Relaxed structures: Fm-3m Co(110) on R3m GeTe(11-20)

3 cells of Co(110) on 1 of GeTe(11-20), with [1-1-2] along [1-10-1]; the film is strained by +2.3% and −2.6% in the plane and +0.2% along its normal. The learned potential PET-MAD placed the film on the substrate, for up to three pairs of terminations. DFT then relaxed up to 6 Å on each side of the interface, with the rest of the substrate held and the rest of the film rigid, and the same atoms of each slab alone.

The strained slab of Fm-3m Co(110) alone (Co30), relaxed in r2SCAN+rVV10:
30
Lattice="4.3195 0 0 0.281 6.0019 0 0 0 25.6" pbc="T T F"
Co 0.473 1.677 7.325
Co 2.007 3.678 7.325
Co 3.54 5.678 7.325
Co 2.633 1.677 8.396
Co 4.166 3.677 8.396
Co 1.38 5.678 8.396
Co 0.473 1.677 9.671
Co 2.007 3.678 9.671
Co 3.54 5.678 9.671
Co 2.633 1.677 10.91
Co 4.166 3.678 10.91
Co 1.38 5.678 10.91
Co 0.473 1.677 12.165
Co 2.007 3.678 12.165
Co 3.54 5.678 12.165
Co 2.633 1.677 13.42
Co 4.167 3.678 13.42
Co 1.381 5.678 13.42
Co 0.473 1.677 14.66
Co 2.007 3.678 14.66
Co 3.54 5.678 14.66
Co 2.633 1.677 15.901
Co 4.167 3.678 15.901
Co 1.381 5.678 15.901
Co 0.473 1.677 17.141
Co 2.007 3.678 17.141
Co 3.54 5.678 17.141
Co 2.633 1.677 18.381
Co 4.167 3.678 18.381
Co 1.381 5.678 18.381
